Relaxed structures: Fm-3m KF(100) on Fd-3m Si(110)

6 cells of KF(100) on 4 of Si(110), with [001] along [001]; the film is strained by +2.9% and −3.0% in the plane and +0.3% along its normal. The learned potential PET-MAD placed the film on the substrate, for up to three pairs of terminations. DFT then relaxed up to 6 Å on each side of the interface, with the rest of the substrate held and the rest of the film rigid, and the same atoms of each slab alone.

The interface (42 F, 8 H, 42 K and 96 Si atoms), relaxed in r2SCAN+rVV10:
188
Lattice="0 5.431 0 -15.3612 0 0 0 0 56" pbc="T T F"
H -15.353 2.223 7.173
H -11.513 2.223 7.173
H -7.673 2.223 7.173
H -3.832 2.223 7.173
H -13.43 4.58 7.173
H -9.589 4.58 7.173
H -5.749 4.58 7.173
H -1.909 4.58 7.173
Si -13.434 0.02 8.388
Si -9.593 0.02 8.388
Si -5.753 0.02 8.388
Si -1.913 0.02 8.388
Si -15.353 1.355 8.389
Si -11.513 1.355 8.389
Si -7.672 1.355 8.389
Si -3.832 1.355 8.389
Si -15.355 2.723 10.289
Si -11.515 2.723 10.289
Si -7.675 2.723 10.289
Si -3.834 2.723 10.289
Si -13.434 4.077 10.287
Si -9.594 4.077 10.287
Si -5.754 4.077 10.287
Si -1.913 4.077 10.287
Si -13.439 0.004 12.203
Si -9.598 0.004 12.203
Si -5.758 0.004 12.203
Si -1.918 0.004 12.203
Si -15.357 1.359 12.201
Si -11.517 1.359 12.201
Si -7.677 1.359 12.201
Si -3.836 1.359 12.201
Si -11.521 2.716 14.116
Si -7.681 2.716 14.116
Si -3.84 2.716 14.116
Si 0 2.716 14.116
Si -13.441 4.073 14.116
Si -9.601 4.073 14.116
Si -5.76 4.073 14.116
Si -1.92 4.073 14.116
Si -13.441 0 16.036
Si -9.601 0 16.036
Si -5.76 0 16.036
Si -1.92 0 16.036
Si -11.521 1.358 16.036
Si -7.681 1.358 16.036
Si -3.84 1.358 16.036
Si 0 1.358 16.036
Si -11.521 2.716 17.956
Si -7.681 2.716 17.956
Si -3.84 2.716 17.956
Si 0 2.716 17.956
Si -13.441 4.073 17.956
Si -9.601 4.073 17.956
Si -5.76 4.073 17.956
Si -1.92 4.073 17.956
Si -13.441 0 19.876
Si -9.601 0 19.876
Si -5.76 0 19.876
Si -1.92 0 19.876
Si -11.521 1.358 19.876
Si -7.681 1.358 19.876
Si -3.84 1.358 19.876
Si 0 1.358 19.876
Si -11.521 2.716 21.796
Si -7.681 2.716 21.796
Si -3.84 2.716 21.796
Si 0 2.716 21.796
Si -13.441 4.073 21.796
Si -9.601 4.073 21.796
Si -5.76 4.073 21.796
Si -1.92 4.073 21.796
Si -13.441 0 23.717
Si -9.601 0 23.717
Si -5.76 0 23.717
Si -1.92 0 23.717
Si -11.521 1.358 23.717
Si -7.681 1.358 23.717
Si -3.84 1.358 23.717
Si 0 1.358 23.717
Si -11.518 2.729 25.63
Si -7.685 2.73 25.629
Si -3.843 2.709 25.632
Si 0.001 2.711 25.63
Si -13.443 4.073 25.647
Si -5.759 4.073 25.648
Si -9.602 4.101 25.662
Si -1.922 4.074 25.672
Si -11.543 1.344 27.55
Si -7.661 1.344 27.548
Si -9.602 0.021 27.602
Si -1.922 0.016 27.614
Si -15.337 1.34 27.552
Si -3.867 1.343 27.556
Si -13.437 5.373 27.605
Si -5.767 5.376 27.604
Si -11.529 3.154 28.987
Si -7.671 3.155 28.985
Si -15.208 2.948 29.208
Si -3.996 2.923 29.241
Si -1.925 3.952 29.469
Si -9.6 4.25 29.636
Si -13.391 4.31 29.745
Si -5.809 4.309 29.738
F -1.916 4.744 30.952
K -1.958 1.459 32.494
K -12.169 1.294 32.765
K -7.103 1.291 32.759
K -14.618 4.111 32.891
K -4.66 4.102 32.902
F -9.637 1.328 33.026
F -14.873 1.397 32.988
F -4.401 1.387 32.998
K -9.638 4.03 32.997
F -12.195 3.99 33.078
F -7.082 3.988 33.079
F -1.956 1.357 35.391
F -14.822 4.069 35.509
F -4.453 4.066 35.515
F -12.217 1.303 35.555
K -9.636 1.317 35.571
F -7.057 1.303 35.555
K -4.535 1.35 35.556
K -14.739 1.353 35.552
K -12.187 4.025 35.608
F -9.638 4.032 35.633
K -7.088 4.024 35.608
K -1.956 4.07 35.685
F -14.757 1.329 38.221
K -12.197 1.329 38.221
F -9.637 1.329 38.221
K -7.077 1.329 38.221
F -4.516 1.329 38.221
K -1.956 1.329 38.221
K -14.757 4.045 38.221
F -12.197 4.045 38.221
K -9.637 4.045 38.221
F -7.077 4.045 38.221
K -4.516 4.045 38.221
F -1.956 4.045 38.221
K -14.757 1.329 40.867
F -12.197 1.329 40.867
K -9.637 1.329 40.867
F -7.077 1.329 40.867
K -4.516 1.329 40.867
F -1.956 1.329 40.867
F -14.757 4.045 40.867
K -12.197 4.045 40.867
F -9.637 4.045 40.867
K -7.077 4.045 40.867
F -4.516 4.045 40.867
K -1.956 4.045 40.867
F -14.757 1.329 43.514
K -12.197 1.329 43.514
F -9.637 1.329 43.514
K -7.077 1.329 43.514
F -4.516 1.329 43.514
K -1.956 1.329 43.514
K -14.757 4.045 43.514
F -12.197 4.045 43.514
K -9.637 4.045 43.514
F -7.077 4.045 43.514
K -4.516 4.045 43.514
F -1.956 4.045 43.514
K -14.749 1.337 46.163
F -12.192 1.33 46.173
K -9.629 1.337 46.163
F -7.072 1.33 46.173
K -4.508 1.337 46.163
F -1.952 1.33 46.173
F -14.753 4.046 46.173
F -9.632 4.046 46.173
F -4.512 4.046 46.173
K -12.189 4.053 46.163
K -7.068 4.053 46.163
K -1.948 4.053 46.163
F -14.759 1.327 48.79
K -12.198 1.329 48.812
F -9.639 1.327 48.79
K -7.078 1.329 48.812
F -4.518 1.327 48.79
K -1.957 1.329 48.812
K -14.758 4.045 48.812
F -12.199 4.042 48.79
K -9.638 4.045 48.812
F -7.078 4.042 48.79
K -4.518 4.045 48.812
F -1.958 4.042 48.79

The strained slab of Fm-3m KF(100) alone (42 F and 42 K atoms), relaxed in r2SCAN+rVV10:
84
Lattice="0 5.431 0 -15.3612 0 0 0 0 30.24" pbc="T T F"
F -14.754 1.306 7.193
K -12.194 1.307 7.175
F -9.634 1.306 7.193
K -7.073 1.307 7.175
F -4.513 1.306 7.193
K -1.953 1.307 7.175
K -14.754 4.022 7.175
F -12.194 4.022 7.193
K -9.633 4.022 7.175
F -7.073 4.022 7.193
K -4.513 4.022 7.175
F -1.953 4.022 7.193
K -14.753 1.307 9.827
F -12.194 1.307 9.82
K -9.633 1.307 9.827
F -7.074 1.307 9.82
K -4.513 1.307 9.827
F -1.953 1.307 9.82
F -14.754 4.022 9.82
K -12.193 4.022 9.827
F -9.634 4.022 9.82
K -7.073 4.022 9.827
F -4.513 4.022 9.82
K -1.952 4.022 9.827
F -14.753 1.306 12.473
K -12.193 1.306 12.473
F -9.633 1.306 12.473
K -7.072 1.306 12.473
F -4.512 1.306 12.473
K -1.952 1.306 12.473
K -14.753 4.022 12.473
F -12.193 4.022 12.473
K -9.633 4.022 12.473
F -7.072 4.022 12.473
K -4.512 4.022 12.473
F -1.952 4.022 12.473
K -14.753 1.306 15.12
F -12.193 1.306 15.12
K -9.633 1.306 15.12
F -7.072 1.306 15.12
K -4.512 1.306 15.12
F -1.952 1.306 15.12
F -14.753 4.022 15.12
K -12.193 4.022 15.12
F -9.633 4.022 15.12
K -7.072 4.022 15.12
F -4.512 4.022 15.12
K -1.952 4.022 15.12
F -14.753 1.306 17.767
K -12.193 1.306 17.767
F -9.633 1.306 17.767
K -7.072 1.306 17.767
F -4.512 1.306 17.767
K -1.952 1.306 17.767
K -14.753 4.022 17.767
F -12.193 4.022 17.767
K -9.633 4.022 17.767
F -7.072 4.022 17.767
K -4.512 4.022 17.767
F -1.952 4.022 17.767
K -14.745 1.314 20.416
F -12.188 1.308 20.426
K -9.624 1.314 20.416
F -7.068 1.308 20.426
K -4.504 1.314 20.416
F -1.947 1.308 20.426
F -14.748 4.023 20.426
K -12.184 4.03 20.416
F -9.628 4.023 20.426
K -7.064 4.03 20.416
F -4.508 4.023 20.426
K -1.944 4.03 20.416
F -14.755 1.304 23.043
F -9.634 1.304 23.043
F -4.514 1.304 23.043
F -12.194 4.019 23.043
F -7.074 4.019 23.043
F -1.954 4.019 23.043
K -12.194 1.307 23.065
K -7.073 1.307 23.065
K -1.953 1.307 23.065
K -14.754 4.022 23.065
K -9.634 4.022 23.065
K -4.513 4.022 23.065
